Relaxed structures: amorphous SiO2/HfO2 with an oxide layer of 50% Al and 50% Te

Each slab has the added oxide between SiO2 below and HfO2 above. Learned potentials melted, quenched and relaxed it. DFT then relaxed only its middle, for up to 12 steps.

A slab (Al4Hf24O110Si24Te4), relaxed in r2SCAN:
166
Lattice="10.5 0 0 0 10.5 0 0 0 30" pbc="T T F"
O 3.967 4.629 5.482
O 3.258 1.998 5.717
O 1.226 3.705 5.773
O 4.621 7.228 5.815
Si 2.859 3.557 6.077
O 6.643 5.344 6.145
Si 5.016 5.669 6.229
O 9.648 1.973 6.546
O 9.304 4.615 6.525
O 6.356 9.007 6.479
O 3.869 9.921 6.534
O 8.404 7.239 6.583
Si 4.815 8.59 6.749
O 8.76 9.915 6.706
Si 10.417 3.417 6.756
Si 8.084 5.656 6.91
Si 3.644 0.997 6.964
Si 7.81 8.662 7.111
Si 8.967 0.831 7.494
O 5.014 1.647 7.553
O 2.965 3.715 7.688
O 4.716 5.544 7.807
O 2.458 1.23 8.106
O 7.546 1.38 8.052
O 0.539 3.223 8.275
O 4.599 8.04 8.278
O 8.011 5.58 8.538
O 2.336 6.853 8.462
Si 2.073 2.758 8.641
Si 6.07 1.26 8.7
Si 3.93 6.607 8.705
O 7.625 8.585 8.745
O 9.85 0.458 8.789
O 5.637 10.237 9.068
O 10.43 6.488 9.262
O 0.984 8.976 9.354
Si 1.23 7.389 9.557
Si 9.068 5.78 9.715
Si 6.591 9.196 9.868
Si 0.108 10.199 10.001
O 5.954 2.076 10.091
O 2.575 3.203 10.095
O 4.297 6.155 10.221
O 9.338 4.361 10.438
O 0.85 0.986 10.696
O 8.3 6.744 10.729
O 5.687 8.208 10.757
O 7.391 9.999 11.029
O 1.653 7.187 11.105
O 9.802 9.437 11.193
Si 5.048 6.919 11.447
Si 5.987 2.5 11.648
Si 3.03 3.522 11.608
O 7.395 3.241 11.897
O 4.63 3.381 11.868
Si 8.889 3.862 11.913
O 2.563 4.966 12.131
Si 8.471 9.466 12.132
Si 0.763 1.702 12.164
O 6.231 6.122 12.23
Si 7.821 6.511 12.243
O 10.031 2.8 12.343
Si 2.378 6.549 12.399
O 2.177 2.464 12.471
O 3.877 7.216 12.535
O 5.942 1.324 12.814
O 8.704 5.246 12.819
O 8.021 8.011 12.798
O 0.684 0.581 13.256
O 8.588 10.358 13.445
O 1.605 6.795 13.777
O 2.774 9.885 14.644
Te 5.573 1.089 14.692
Al 1.412 0.495 14.786
O 9.549 7.864 14.981
Al 0.546 6.99 15.133
O 6.453 10.024 15.09
Hf 8.696 9.665 15.327
O 6.897 2.256 15.431
O 2.146 1.933 15.475
Te 1.076 3.531 15.548
O 7.062 5.802 15.466
Te 3.287 8.489 15.744
O 0.068 10.409 15.765
O 10.307 5.622 15.96
Te 5.271 5.655 16.019
O 10.14 2.505 16.075
O 1.602 7.85 16.336
Hf 8.588 6.49 16.546
O 8.384 0.678 16.902
Si 7.366 1.966 17.033
O 8.261 8.465 16.984
O 5.281 7.197 17.086
Al 10.159 0.968 17.17
O 1.804 4.079 17.19
O 5.404 4.283 17.215
O 3.415 9.458 17.356
O 8.165 3.128 17.774
O 6.045 1.682 17.905
O 10.42 9.931 18.305
O 8.053 6.204 18.405
O 0.191 1.887 18.596
O 0.038 7.387 18.773
O 3.215 7.432 18.833
Hf 4.948 8.544 18.813
Hf 1.584 8.73 18.822
O 3.404 2.579 18.925
Hf 8.782 8.54 19.003
Hf 5.416 3.251 19.092
Hf 1.49 3.377 19.052
O 6.823 8.224 19.261
Al 8.653 3.424 19.431
O 10.099 4.42 19.458
O 4.915 5.168 19.704
O 4.508 10.156 19.701
O 7.168 4.217 19.967
O 1.778 10.224 20.1
O 1.882 4.988 20.199
Hf 6.854 6.22 20.163
Hf 10.342 0.735 20.343
Hf 3.421 1.11 20.384
Hf 0.066 6.128 20.368
Hf 3.416 6.232 20.413
O 8.987 9.835 20.447
O 8.966 2.22 20.675
O 8.728 7.079 20.744
O 5.094 7.456 20.75
O 1.603 2.203 20.814
O 5.073 2.285 20.817
O 1.619 7.518 20.779
O 3.436 0.998 22.459
O 6.932 1 22.458
O 10.431 0.998 22.455
O 3.435 6.248 22.458
O 6.928 6.249 22.46
O 10.433 6.247 22.455
O 6.931 8.777 22.649
O 10.433 8.775 22.65
O 3.436 3.525 22.651
O 6.93 3.526 22.652
O 10.435 3.523 22.65
O 3.436 8.775 22.651
Hf 1.685 2.409 22.938
Hf 5.183 2.408 22.942
Hf 8.682 2.409 22.939
Hf 1.683 7.66 22.936
Hf 5.184 7.658 22.94
Hf 8.682 7.66 22.939
Hf 3.435 4.995 24.041
Hf 6.932 4.994 24.043
Hf 10.435 4.995 24.038
Hf 3.436 10.244 24.042
Hf 6.934 10.245 24.042
Hf 10.434 10.248 24.039
O 1.68 1.04 24.412
O 5.187 1.039 24.418
O 8.685 1.039 24.414
O 1.681 6.289 24.408
O 5.183 6.288 24.416
O 8.685 6.286 24.409
O 1.687 3.847 24.465
O 5.182 3.844 24.473
O 8.683 3.845 24.465
O 1.686 9.099 24.463
O 5.184 9.096 24.469
O 8.682 9.097 24.465

A slab (Al4Hf24O110Si24Te4), relaxed in r2SCAN:
166
Lattice="10.5 0 0 0 10.5 0 0 0 30" pbc="T T F"
O 2.502 4.258 5.415
O 5.231 5.897 5.637
O 10.445 3.09 5.833
Si 3.899 4.96 6.064
O 7.493 2.953 6.258
O 7.966 6.501 6.293
Si 1.437 3.488 6.428
O 4.702 3.563 6.392
Si 9.06 3.06 6.773
Si 6.396 6.218 6.781
O 0.376 6.528 6.806
O 3.147 6.063 7.037
O 2.119 2.193 7.092
Si 6.14 3.351 7.141
Si 9.309 6.097 7.176
O 9.16 4.525 7.418
O 5.918 7.503 7.636
O 6.425 4.864 7.718
Si 1.668 5.991 7.727
O 9.197 1.808 7.807
O 1.319 4.409 7.787
O 5.834 2.175 8.21
O 5.696 10.062 8.375
O 3.481 0.656 8.456
Si 2.323 1.757 8.644
O 9.209 6.753 8.624
Si 6.169 8.598 8.796
Si 5.029 0.92 8.875
O 7.749 8.847 8.987
O 0.892 1.212 9.166
O 1.892 6.64 9.207
Si 9.854 1.72 9.289
O 2.985 2.761 9.787
Si 8.607 7.687 9.786
O 9.946 3.216 9.938
O 5.471 7.998 10.088
O 9.09 0.69 10.255
O 4.994 1.197 10.472
O 9.678 8.611 10.534
O 3.073 9.028 10.669
Si 2.012 6.337 10.8
O 7.899 6.82 10.989
Si 3.741 2.062 11.086
O 1.404 4.878 11.06
Si 4.287 8.008 11.131
O 3.588 6.532 11.227
Si 0.077 3.929 11.273
Si 9.544 10.025 11.28
O 0.688 10.199 11.613
O 1.263 7.517 11.689
Si 1.859 9.037 11.748
O 9.493 4.973 11.822
O 2.68 1.162 11.857
O 0.425 2.763 12.297
O 4.38 2.952 12.284
Si 8.288 5.905 12.298
O 4.894 8.616 12.504
Al 1.169 1.265 12.658
O 8.822 10.152 12.675
O 7.059 4.949 12.807
O 2.515 9.386 13.19
O 8.727 6.761 13.609
Si 4.102 9.529 13.601
O 4.651 0.559 13.682
Si 4.7 2.205 13.704
O 6.212 2.672 14.059
Si 7.119 4.004 14.139
O 0.519 0.744 14.152
O 8.698 3.577 14.271
Al 9.523 10.334 14.276
O 3.619 2.707 14.816
O 4.169 8.747 15
O 9.735 8.758 14.958
Si 9.194 7.252 15.093
O 6.909 9.438 15.251
O 8.779 1.062 15.373
O 6.678 4.829 15.442
Te 9.794 2.684 15.541
Te 1.61 7.727 15.637
O 0.058 6.517 15.673
Al 5.592 8.463 15.916
O 8.025 6.891 16.189
O 2.682 6.361 16.331
Te 3.542 2.268 16.736
Si 6.871 5.843 16.673
O 5.462 6.786 16.65
Te 7.162 0.107 16.793
O 8.886 3.325 17.023
O 2.08 3.362 17.105
O 5.021 3.351 17.104
O 1.67 8.761 17.169
O 5.551 9.479 17.334
O 8.614 9.592 17.329
Al 3.887 6.422 17.546
O 6.957 5.199 18.152
O 3.65 5.124 18.727
O 3.821 7.645 18.838
O 0.161 5.03 18.908
O 7.021 0.012 19.04
O 0.14 2.533 19.027
O 0.13 10.327 19.037
O 3.623 2.512 19.068
O 7.129 2.745 19.091
Hf 5.37 3.771 19.148
Hf 8.988 3.759 19.075
O 0.011 7.82 19.114
O 7.092 7.947 19.138
O 3.548 10.208 19.099
Hf 1.801 3.818 19.202
Hf 1.75 9.147 19.248
Hf 8.887 9.179 19.325
Hf 5.356 9.22 19.405
O 8.696 5.343 20.394
O 5.458 5.356 20.489
Hf 0.071 6.412 20.472
Hf 3.63 6.453 20.549
Hf 0.106 1.208 20.566
Hf 3.557 1.153 20.597
Hf 7.107 1.341 20.583
Hf 7.116 6.582 20.558
O 1.928 5.331 20.651
O 1.817 0.08 20.845
O 8.824 0.112 20.79
O 5.356 0.134 20.873
O 8.897 2.662 20.944
O 1.964 7.859 20.884
O 1.858 2.64 20.959
O 5.343 2.669 20.96
O 8.851 7.829 21.04
O 5.279 7.873 21.023
O 0.106 1.49 22.658
O 3.603 1.49 22.658
O 7.106 1.492 22.657
O 0.107 6.74 22.66
O 3.605 6.74 22.661
O 7.109 6.741 22.66
O 0.112 4.017 22.855
O 3.61 4.016 22.854
O 7.111 4.019 22.852
O 0.11 9.266 22.854
O 3.609 9.266 22.854
O 7.11 9.267 22.851
Hf 1.86 2.902 23.144
Hf 5.361 2.903 23.142
Hf 8.86 2.904 23.142
Hf 1.859 8.152 23.146
Hf 5.359 8.154 23.143
Hf 8.859 8.153 23.144
Hf 0.11 0.239 24.242
Hf 3.611 0.239 24.242
Hf 7.111 0.24 24.241
Hf 0.112 5.488 24.244
Hf 3.612 5.487 24.244
Hf 7.112 5.488 24.244
O 1.856 1.532 24.617
O 5.357 1.533 24.613
O 8.857 1.533 24.613
O 1.857 6.782 24.619
O 5.358 6.783 24.616
O 8.86 6.783 24.617
O 1.863 4.34 24.669
O 5.363 4.341 24.668
O 8.861 4.342 24.668
O 1.861 9.591 24.668
O 5.362 9.592 24.667
O 8.86 9.591 24.668

A slab (Al4Hf24O110Si24Te4), relaxed in r2SCAN:
166
Lattice="10.5 0 0 0 10.5 0 0 0 29" pbc="T T F"
O 4.016 4.548 5.215
O 1.372 5.433 5.334
O 9.2 5.596 5.287
O 5.059 8.904 5.295
O 6.581 5.103 5.421
O 3.246 7.139 5.394
O 7.426 7.683 5.46
O 7.062 10.428 5.533
O 5.934 2.507 5.578
O 8.515 2.015 5.682
O 2.529 9.743 5.673
Si 2.9 5.617 5.802
O 0.161 3.307 5.854
Si 5.436 4.038 5.886
Si 7.759 6.128 5.869
O 0.315 0.647 5.984
Si 0.003 4.905 6.008
Si 3.629 8.592 5.966
Si 6.535 8.962 5.962
Si 7.073 1.446 6.112
Si 9.963 1.967 6.384
Si 1.467 10.311 6.757
O 2.956 5.472 7.427
O 5.168 4.098 7.501
O 7.894 6.068 7.48
O 0.84 8.974 7.476
O 10.377 5.223 7.607
O 3.792 8.636 7.602
O 6.391 8.9 7.6
O 7.075 1.338 7.731
O 2.117 0.875 7.831
O 9.82 1.981 8.004
O 5.305 6.587 7.961
Si 4.356 5.309 8.226
O 4.625 1.343 8.31
Si 5.158 8.145 8.343
Si 9.157 5.873 8.459
O 9.649 7.362 8.921
Si 0.099 8.669 8.9
Si 3.132 1.403 8.957
Si 6.119 1.66 8.989
O 9.759 10.029 9.21
O 2.737 2.947 9.315
Si 9.799 1.15 9.41
O 6.568 3.125 9.636
O 8.542 4.975 9.614
O 3.985 5.162 9.753
O 5.096 8.134 9.947
O 1.225 8.362 10.04
O 6.252 0.631 10.251
O 8.531 1.649 10.252
O 2.956 0.616 10.377
O 0.557 1.488 10.366
Si 2.956 4.093 10.405
Si 7.601 4.058 10.56
O 1.679 4.8 11.021
Si 7.42 1.066 11.324
Si 1.668 0.892 11.37
O 6.459 4.94 11.367
Si 4.694 7.76 11.471
Si 1.7 8.53 11.57
O 3.963 3.611 11.656
O 8.691 3.817 11.742
O 3.287 8.481 11.729
O 4.425 6.231 12.045
O 1.21 9.989 12.072
Si 5.082 4.757 12.16
O 8.17 10.475 12.187
O 6.836 2.174 12.342
O 5.87 8.258 12.412
O 1.978 1.948 12.543
O 1.126 7.316 12.533
Al 1.493 5.521 12.567
Al 8.937 4.664 13.179
O 4.533 1.056 13.51
O 0.056 5.208 13.496
O 5.289 4.017 13.636
O 8.325 6.269 13.63
Hf 3.33 2.722 13.717
O 2.766 4.997 13.669
O 8.929 8.623 13.748
Al 6.687 2.897 13.904
Hf 7.025 7.853 13.906
Al 8.419 10.308 13.872
Hf 10.222 7.217 14.278
O 7.995 3.934 14.53
O 6.825 9.799 14.56
O 9.511 0.576 14.938
Te 5.19 0.47 15.195
O 6.549 1.783 15.248
O 2.016 3.346 15.278
O 0.552 8.836 15.322
O 6.48 6.858 15.493
O 3.99 2.008 15.747
Te 2.712 5.1 15.703
O 1.317 6.377 15.731
Si 0.129 10.352 15.826
Hf 7.836 5.474 15.947
O 1.411 0.794 15.967
O 9.312 6.886 16.018
Hf 2.435 2.035 17.121
Hf 0.531 7.824 17.329
O 9.998 9.892 17.331
O 6.458 4.804 17.366
O 9.138 4.706 17.452
O 2.443 4.043 17.559
O 2.184 8.83 17.624
O 6.226 9.865 17.653
Te 7.738 3.06 18.027
Te 7.64 8.497 17.996
O 3.811 0.972 18.282
O 1.072 6.351 18.544
O 4.026 6.361 18.612
O 9.365 7.439 18.633
O 1.251 1.148 18.661
O 9.083 2.026 18.862
O 6.362 2.157 18.955
O 6.706 7.276 19.032
Hf 5.702 5.504 19.132
Hf 2.518 10.015 19.12
Hf 9.928 0.324 19.232
Hf 5.586 0.37 19.18
Hf 9.762 5.472 19.211
Hf 2.59 5.158 19.263
O 8.008 9.689 19.5
O 7.82 4.316 19.605
O 4.306 4.112 19.783
O 0.728 4.208 19.787
O 0.716 9.33 19.807
O 4.307 9.407 19.808
O 2.53 0.141 21.386
O 6.033 0.14 21.383
O 9.53 0.141 21.388
O 2.531 5.389 21.374
O 6.034 5.39 21.373
O 9.532 5.389 21.372
O 2.532 2.86 21.573
O 6.029 2.861 21.574
O 9.53 2.862 21.574
O 2.531 8.115 21.578
O 6.03 8.114 21.577
O 9.531 8.114 21.578
Hf 0.781 3.975 21.855
Hf 4.281 3.974 21.857
Hf 7.78 3.976 21.855
Hf 0.781 9.229 21.87
Hf 4.282 9.227 21.868
Hf 7.781 9.228 21.869
Hf 2.531 1.392 22.968
Hf 6.03 1.389 22.967
Hf 9.529 1.393 22.969
Hf 2.531 6.636 22.96
Hf 6.03 6.637 22.96
Hf 9.53 6.635 22.96
O 0.782 0.095 23.345
O 4.285 0.093 23.342
O 7.779 0.094 23.344
O 0.78 5.341 23.33
O 4.282 5.34 23.33
O 7.783 5.342 23.33
O 0.781 2.537 23.384
O 4.279 2.535 23.388
O 7.779 2.537 23.386
O 0.781 7.781 23.389
O 4.279 7.781 23.39
O 7.779 7.782 23.388

A slab (Al4Hf24O110Si24Te4), relaxed in r2SCAN:
166
Lattice="10.5 0 0 0 10.5 0 0 0 29" pbc="T T F"
O 6.726 3.791 5.105
O 4.233 2.712 5.175
O 1.91 1.123 5.564
O 9.252 4.657 5.601
Si 5.255 3.833 5.79
O 4.84 5.424 5.769
O 0.233 6.815 5.918
O 0.331 9.541 5.94
Si 3.357 1.663 6.091
Si 7.985 3.82 6.133
O 4.16 0.255 6.319
O 8.543 8.26 6.394
O 8.288 2.269 6.451
Si 10.364 5.351 6.556
Si 10.164 8.204 6.553
Si 1.011 0.326 6.666
O 1.026 4.237 6.699
O 6.202 9.382 6.793
O 4.175 7.852 6.925
Si 4.406 6.244 7.135
Si 4.647 9.438 7.172
O 10.489 1.35 7.371
O 2.946 2.609 7.372
O 5.408 3.419 7.387
Si 7.622 9.087 7.446
O 7.623 4.59 7.523
O 3.037 5.492 7.525
Si 8.918 1.454 7.69
Si 2.288 4.052 7.7
O 8.337 10.475 7.783
O 1.908 10.267 7.89
O 9.9 5.67 8.089
O 10.433 8.205 8.167
O 5.475 5.844 8.343
Si 6.268 4.406 8.376
O 4.267 9.809 8.713
O 7.386 8.302 8.832
O 8.599 2.178 9.087
Si 10.288 6.881 9.095
O 1.77 3.791 9.203
Si 2.83 10.421 9.212
O 6.566 3.741 9.81
O 2.765 1.37 9.878
O 1.007 6.441 10.109
O 9.14 7.14 10.219
Si 7.705 2.689 10.312
Si 2.201 2.823 10.443
Si 7.802 8.035 10.35
O 2.308 9.389 10.393
O 7.11 1.288 10.863
O 6.641 7.27 11.136
O 3.332 3.589 11.227
O 8.188 9.383 11.165
O 0.846 2.523 11.303
O 8.747 3.335 11.356
Si 0.931 6.379 11.741
Si 7.936 0.326 11.855
Si 1.88 9.258 11.909
Si 9.948 2.518 12.136
O 0.897 8.027 12.15
O 9.413 0.947 12.166
Al 4.553 3.815 12.414
O 5.636 5.17 12.353
O 5.357 2.312 12.454
O 10.228 5.657 12.505
O 2.297 5.867 12.474
Si 6.238 6.623 12.573
O 2.349 10.099 13.112
O 7.095 0.116 13.236
O 5.131 7.559 13.315
O 7.643 6.786 13.514
O 10.091 3.132 13.597
Te 9.238 8.121 13.879
Te 5.72 1.298 14.033
O 3.491 3.99 13.978
Si 2.552 5.35 13.995
Al 10.039 4.829 14.13
O 6.91 2.655 14.522
O 1.265 4.764 14.823
O 3.25 6.544 14.817
O 9.755 6.608 14.868
Si 4.799 7.089 14.87
O 0.237 9.169 15.051
O 5.862 5.898 15.191
O 1.754 1.097 15.381
O 8.097 8.545 15.38
Te 2.02 9.71 15.432
O 8.604 4.475 15.498
Hf 2.53 2.907 15.67
O 6.264 0.495 15.823
Hf 7.708 6.295 15.799
O 4.973 8.336 15.833
Al 7.903 2.819 15.957
O 8.744 1.158 16.113
Al 7.743 10.106 16.274
O 4.093 2.328 16.539
O 6.812 2.749 17.403
O 1.601 3.406 17.365
O 1.499 9.524 17.355
O 9.243 6.403 17.519
O 6.791 6.853 17.497
Te 10.086 1.182 17.623
O 9.385 3.049 17.582
O 9.259 9.729 17.554
Hf 5.348 1.13 17.74
O 4.05 6.54 17.662
O 4.096 9.993 17.655
O 1.255 6.44 17.817
O 6.727 9.826 17.755
Hf 5.103 8.156 17.894
Hf 10.496 4.786 18.026
Hf 0.013 8.072 18.051
O 8.92 1.152 19.148
O 3.783 1.386 19.161
Hf 7.699 3.074 19.207
Hf 2.835 6.346 19.162
Hf 7.74 6.376 19.224
Hf 2.657 10.018 19.174
Hf 2.579 2.986 19.261
Hf 7.911 9.759 19.334
O 3.68 4.549 19.4
O 9.005 4.718 19.386
O 9.017 8.068 19.471
O 3.688 8.26 19.48
O 1.227 1.167 19.568
O 6.432 1.264 19.596
O 1.114 8.417 19.642
O 1.103 4.597 19.673
O 6.535 4.704 19.657
O 6.441 8.173 19.686
O 2.316 2.963 21.321
O 7.566 2.966 21.32
O 2.314 6.454 21.322
O 7.565 6.456 21.322
O 2.312 9.954 21.318
O 7.562 9.959 21.317
O 5.039 2.956 21.521
O 10.287 2.957 21.515
O 5.036 6.454 21.522
O 10.286 6.456 21.518
O 5.034 9.952 21.515
O 10.285 9.957 21.509
Hf 0.9 1.207 21.801
Hf 6.148 1.204 21.802
Hf 0.903 4.707 21.805
Hf 6.153 4.706 21.809
Hf 0.899 8.206 21.801
Hf 6.148 8.204 21.805
Hf 3.564 2.953 22.908
Hf 8.814 2.955 22.905
Hf 3.562 6.451 22.91
Hf 8.814 6.456 22.907
Hf 3.561 9.95 22.905
Hf 8.813 9.956 22.901
O 2.266 1.208 23.275
O 4.706 1.198 23.328
O 7.517 1.21 23.274
O 9.958 1.204 23.326
O 2.269 4.706 23.283
O 4.712 4.702 23.334
O 7.52 4.709 23.284
O 9.962 4.705 23.328
O 2.265 8.203 23.277
O 4.707 8.203 23.332
O 7.518 8.21 23.276
O 9.958 8.209 23.327

A slab (Al4Hf24O110Si24Te4), relaxed in r2SCAN:
166
Lattice="10.5 0 0 0 10.5 0 0 0 30" pbc="T T F"
O 2.177 1.953 5.291
O 4.917 3.121 5.553
O 10.025 1.533 5.709
O 7.594 2.522 5.805
O 1.139 9.95 5.811
O 7.888 10.375 5.938
Si 1.027 1.058 6.069
Si 3.613 2.255 6.064
O 4.228 0.771 6.238
O 7.317 7.693 6.335
Si 8.544 1.323 6.354
Si 6.32 3.353 6.39
O 6.665 4.953 6.397
O 0.892 7.412 6.55
O 9.104 5.886 6.671
O 3.289 8.769 6.689
O 0.946 4.78 6.892
Si 1.653 8.799 6.858
Si 7.343 9.203 6.938
Si 7.544 6.204 6.978
Si 0.102 6.146 7.199
Si 4.272 9.977 7.207
O 5.803 9.532 7.33
O 3.107 3.1 7.364
O 1.308 1.248 7.675
O 6.145 2.661 7.868
Si 2.081 4.221 7.899
O 8.712 1.345 7.998
O 8.376 9.32 8.218
O 3.034 5.487 8.255
O 1.35 9.315 8.4
O 3.615 0.023 8.592
O 7.179 6.339 8.556
Si 2.012 0.276 8.786
O 10.498 6.438 8.779
Si 8.544 0.18 9.122
O 1.208 3.783 9.181
Si 5.647 2.895 9.423
O 9.021 4.631 9.391
O 4.542 4.024 9.483
Si 7.514 5.142 9.726
Si 3.772 5.396 9.745
O 9.935 0.102 9.972
O 6.934 3.639 10.017
Si 10.383 4.09 10.037
O 4.705 6.69 10.009
O 1.786 0.927 10.242
O 7.495 0.624 10.263
O 5.012 1.671 10.311
Si 0.087 6.925 10.327
O 10.118 2.649 10.654
Si 0.277 1.195 10.806
O 9.314 7.675 10.813
O 7.043 5.904 11.049
O 6.581 8.409 10.973
O 2.944 5.123 11.093
O 0.21 5.333 11.101
O 1.449 7.427 11.055
Si 5.812 7.024 11.153
O 4.119 9.655 11.15
Si 4.734 0.657 11.56
Si 7.619 0.646 11.911
Al 8.063 8.204 11.875
Al 1.756 5.927 11.984
Te 2.571 9.684 12.332
O 6.09 0.631 12.431
O 0.358 1.047 12.403
O 8.463 9.855 12.394
O 8.379 1.932 12.546
O 3.501 0.912 12.674
O 5.259 6.847 12.671
Si 9.821 1.97 13.336
O 7.774 7.333 13.359
O 10.414 3.431 13.587
O 1.459 5.983 13.713
O 3.21 8.579 13.671
Si 6.317 6.872 13.948
O 0.655 9.002 14.249
O 9.67 1.001 14.64
O 6.358 5.377 14.586
Te 9.466 9.592 14.68
Te 0.233 5.016 14.897
O 5.867 7.927 15.095
Hf 2.248 7.831 15.408
O 2.156 1.727 15.682
O 1.564 4.092 15.734
Te 3.61 0.667 15.98
O 8.108 3.266 16.04
O 0.697 6.685 16.237
O 3.545 6.711 16.24
Hf 6.66 4.579 16.348
O 2.768 9.531 16.356
O 9.893 9.834 16.534
Al 6.344 7.849 16.743
O 7.291 6.371 16.988
O 7.453 9.095 17.11
O 4.997 4.577 17.412
Hf 1.783 2.969 17.51
Si 8.603 10.096 17.476
O 7.864 1.048 17.662
O 3.643 1.523 17.696
O 0.246 1.699 17.794
Hf 8.955 2.9 17.798
O 10.45 4.257 17.791
Hf 3.886 6.059 18.103
O 5.385 7.572 18.232
Hf 0.651 6.104 18.291
O 7.701 4.324 18.424
O 2.312 4.798 18.373
O 2.156 7.462 18.443
O 9.277 7.025 18.59
Al 7.808 6.028 18.666
O 9.233 9.978 18.978
O 5.55 10.151 19.065
O 2.128 10.199 19.211
Hf 0.46 0.737 19.624
Hf 3.897 0.705 19.629
O 2.038 2.268 19.648
Hf 7.179 0.73 19.698
O 9.019 2.102 19.793
O 5.64 2.054 19.861
Hf 5.565 8.264 20.164
O 3.976 6.646 20.281
O 7.319 6.633 20.266
Hf 9.17 8.225 20.258
Hf 2.144 8.331 20.253
O 0.497 6.614 20.362
O 7.393 9.27 20.536
O 0.341 9.27 20.659
O 3.899 9.292 20.687
O 0.357 3.986 21.294
O 3.887 3.989 21.3
O 7.386 3.987 21.338
O 0.39 1.446 21.532
O 3.772 1.454 21.529
O 7.399 1.444 21.585
Hf 2.128 3.018 21.694
Hf 5.629 3.01 21.726
Hf 9.122 2.991 21.742
O 2.119 7.422 22.136
O 5.62 7.421 22.131
O 9.133 7.418 22.135
Hf 0.39 5.884 22.334
Hf 3.89 5.888 22.333
Hf 7.395 5.885 22.333
O 2.139 4.899 22.831
O 5.64 4.901 22.83
O 9.139 4.895 22.84
O 2.123 9.992 22.813
O 5.629 9.994 22.801
O 9.123 9.988 22.816
Hf 3.87 0.593 23.35
Hf 0.369 0.591 23.36
Hf 7.372 0.593 23.361
O 2.129 1.929 23.515
O 5.628 1.929 23.517
O 9.13 1.925 23.533
Hf 2.126 8.324 23.942
Hf 5.627 8.329 23.936
Hf 9.129 8.321 23.943
O 0.38 7.07 24.08
O 3.88 7.074 24.074
O 7.38 7.076 24.071
O 0.375 9.511 24.661
O 3.882 9.515 24.653
O 7.369 9.514 24.661
